Relaxed crystal structures

Sn2Sb2Te4S (P-3m1), relaxed in r2SCAN:
{"group": "P-3m1", "cell": {"a": 4.31, "c": 17.657}, "sites": [["Sn", "2d", "1/3", "2/3", 0.0894], ["Sb", "2c", 0, 0, 0.3115], ["Te", "2d", "1/3", "2/3", 0.4064], ["Te", "2d", "1/3", "2/3", 0.8025], ["S", "1a", 0, 0, 0]]}
